Relaxed surfaces of Al2Se2Te (Cc)

Miller indices refer to the conventional cell with roughly a = 6.8 Å, b = 11.8 Å, c = 6.8 Å, beta = 109.2°. A slab's termination, or an adsorbate's site, needn't be the most stable one. Unless it was free, the lattice is the bulk crystal's, which may come from another functional.

A (100) slab (16 Al, 16 Se and 8 Te atoms), relaxed in r2SCAN+rVV10 with the first 10 atoms held:
40
Lattice="6.6582 0 0 0 11.862 0 0 0 27.3774" pbc="T T F"
Al 5.596 0.996 12.851
Al 2.243 2.922 12.917
Al 5.572 8.94 12.917
Al 2.267 10.866 12.851
Te 0.976 4.996 13.57
Te 4.305 6.866 13.57
Se 4.539 3.004 13.687
Se 1.21 8.858 13.687
Se 1.164 0.946 13.807
Se 4.493 10.916 13.807
Te 0.869 4.691 7.737
Te 4.198 7.171 7.737
Al 2.965 5.211 9.424
Al 6.294 6.651 9.424
Al 6.62 3.295 9.829
Al 3.291 8.567 9.829
Te 5.426 1.039 10.301
Te 2.097 10.823 10.301
Se 2.243 2.989 10.552
Se 5.572 8.873 10.552
Se 5.132 4.98 10.718
Se 1.803 6.882 10.718
Al 1.123 5 16.049
Al 4.453 6.862 16.049
Al 4.367 3.007 16.093
Al 1.038 8.855 16.093
Te 3.088 0.938 17.07
Se 3.327 4.941 17.081
Se 6.656 6.921 17.081
Te 6.417 10.924 17.07
Se 6.488 3.381 17.298
Se 3.159 8.481 17.298
Al 1.289 2.183 18.764
Al 4.618 9.679 18.764
Al 3.997 1.142 19.559
Al 0.668 10.72 19.559
Se 6.359 1.024 20.253
Se 2.825 2.998 20.342
Se 6.154 8.864 20.342
Se 3.03 10.838 20.253

A (010) slab (12 Al, 12 Se and 6 Te atoms), relaxed in r2SCAN+rVV10 with the first 10 atoms held:
30
Lattice="6.6582 0 0 2.1851 6.44 0 0 0 30.1839" pbc="T T F"
Al 0.03 0.037 13.122
Te 6.49 2.537 13.061
Se 4.442 5.52 13.072
Al 5.521 6.41 15.048
Se 3.395 2.42 15.054
Al 1.099 3.19 15.135
Se 7.817 5.64 15.13
Se 6.679 2.3 17.112
Al 4.452 3.257 17.062
Te 4.253 5.757 17.123
Se 3.844 2.158 6.832
Te 7.699 5.009 7.176
Al 2.052 2.845 8.137
Al 4.843 3.037 8.733
Se 4.592 5.514 9.031
Al 2.209 6.014 9.161
Se 6.852 1.941 9.325
Te 3.322 2.579 10.813
Al 5.535 6.43 11.048
Se 7.735 5.427 11.247
Se 3.313 2.207 18.937
Al 1.113 3.21 19.136
Te 7.744 5.799 19.371
Se 4.615 5.161 20.859
Al 4.446 2.794 21.023
Se 6.829 2.294 21.153
Al 2.607 6.257 21.451
Al 6.474 6.065 22.047
Te 3.277 1.789 23.008
Se 8.266 5.378 23.352

A (110) slab (12 Al, 12 Se and 6 Te atoms), relaxed in r2SCAN+rVV10 with the first 12 atoms held:
30
Lattice="6.6582 0 0 1.0926 6.7487 0 0 0 30.3914" pbc="T T F"
Se 6.724 3.794 11.942
Te 3.161 5.602 12.79
Te 5.397 0.496 13.682
Al 6.665 2.63 14.097
Se 2.302 2.191 14.736
Al 3.359 4.355 14.958
Se 5.586 3.942 15.823
Al 6.688 6.105 15.908
Se 2.257 5.605 16.725
Al 2.243 1.017 16.886
Se 4.539 0.722 17.602
Te 0.976 2.529 18.449
Te 3.012 0.772 6.757
Te 1.04 3.991 7.688
Al 2.554 5.997 8.223
Al 4.27 0.597 8.996
Se 4.566 5.077 9.236
Se 6.616 0.588 9.702
Al 1.109 2.71 9.922
Se 3.235 1.904 10.841
Al 4.411 3.966 11.313
Te 4.221 4.155 19.531
Al 5.57 6.37 19.781
Al 1.38 1.398 20.676
Se 1.042 6.249 20.957
Se 3.59 0.955 21.56
Al 2.336 4.397 21.589
Al 4.923 3.104 21.811
Se 0.581 2.827 22.421
Se 3.783 4.357 23.411

A (130) slab (16 Al, 16 Se and 8 Te atoms), relaxed in r2SCAN+rVV10 with the first 15 atoms held:
40
Lattice="6.6582 0 0 3.2777 11.3355 0 0 0 27.9448" pbc="T T F"
Al 1.123 3.296 11.86
Al 2.192 7.037 11.926
Se 3.35 2.455 12.318
Se 4.488 6.338 12.259
Te 5.346 10.265 12.276
Al 4.428 4.248 13.536
Al 5.544 8.102 13.533
Te 8.675 11.243 13.869
Se 6.724 3.634 14.009
Se 7.771 7.312 14.076
Al 8.874 9.144 15.23
Al 6.665 1.549 15.295
Se 2.302 0.85 15.629
Te 3.161 4.777 15.646
Se 4.442 8.302 15.688
Te 3.366 11.238 7.015
Te 3.142 3.496 8.12
Al 1.569 1.434 8.507
Al 3.684 9.402 8.748
Se 5.417 7.894 8.752
Se 3.527 0.121 9.003
Al 4.325 2.163 9.984
Al 6.522 9.406 10.175
Se 6.681 1.641 10.506
Te 7.53 5.436 10.519
Se 8.865 9.107 10.656
Al 3.455 2.579 16.882
Al 5.501 10.119 16.924
Se 7.783 9.412 17.438
Se 5.71 1.852 17.474
Te 6.273 5.707 17.478
Al 6.958 3.563 18.806
Al 7.588 7.455 18.943
Se 2.646 3.033 19.11
Te 4.26 10.724 19.103
Al 4.373 4.866 19.342
Se 3.048 6.759 20.032
Al 4.703 8.461 20.017
Se 5.817 3.79 20.827
Se 6.649 7.914 21.052

A (100) slab (24 Al, 24 Se and 12 Te atoms), relaxed in r2SCAN+rVV10 with the first 18 atoms held:
60
Lattice="6.6582 0 0 0 11.862 0 0 0 33.8174" pbc="T T F"
Se 1.164 0.946 13.807
Se 4.493 10.916 13.807
Al 4.48 3.009 16.137
Al 1.174 4.935 16.071
Al 4.503 6.927 16.071
Al 1.151 8.853 16.137
Te 3.212 0.935 16.79
Te 6.541 10.927 16.79
Se 0.117 2.927 16.907
Se 3.446 8.935 16.907
Se 3.401 4.985 17.027
Se 0.072 6.877 17.027
Al 3.411 0.996 19.291
Al 0.082 10.866 19.291
Al 0.058 2.922 19.357
Al 3.387 8.94 19.357
Te 5.449 4.996 20.01
Te 2.12 6.866 20.01
Te 0.947 4.713 7.708
Te 4.276 7.149 7.708
Al 3.028 5.208 9.419
Al 6.357 6.654 9.419
Al 0.025 3.311 9.775
Al 3.354 8.551 9.775
Te 5.519 1.003 10.15
Te 2.189 10.859 10.15
Se 2.3 2.984 10.535
Se 5.629 8.878 10.535
Se 5.2 4.972 10.712
Se 1.871 6.89 10.712
Al 5.618 0.965 12.711
Al 2.289 10.897 12.711
Al 2.269 2.932 12.907
Al 5.599 8.93 12.907
Te 0.955 4.993 13.6
Te 4.284 6.869 13.6
Se 4.559 2.952 13.712
Se 1.23 8.91 13.712
Se 2.337 2.972 20.244
Se 5.666 8.89 20.244
Se 5.639 0.947 20.32
Se 2.31 10.915 20.32
Al 5.662 4.997 22.499
Al 2.333 6.865 22.499
Al 2.215 2.992 22.649
Al 5.544 8.87 22.649
Te 0.954 0.924 23.598
Se 1.191 4.971 23.56
Se 4.521 6.891 23.56
Te 4.283 10.938 23.598
Se 4.427 3.278 23.661
Se 1.098 8.584 23.661
Al 5.808 2.18 25.302
Al 2.479 9.682 25.302
Al 1.862 1.128 26.086
Al 5.191 10.734 26.086
Se 4.216 1.037 26.795
Se 0.887 10.825 26.795
Se 0.705 3.003 26.857
Se 4.034 8.859 26.857
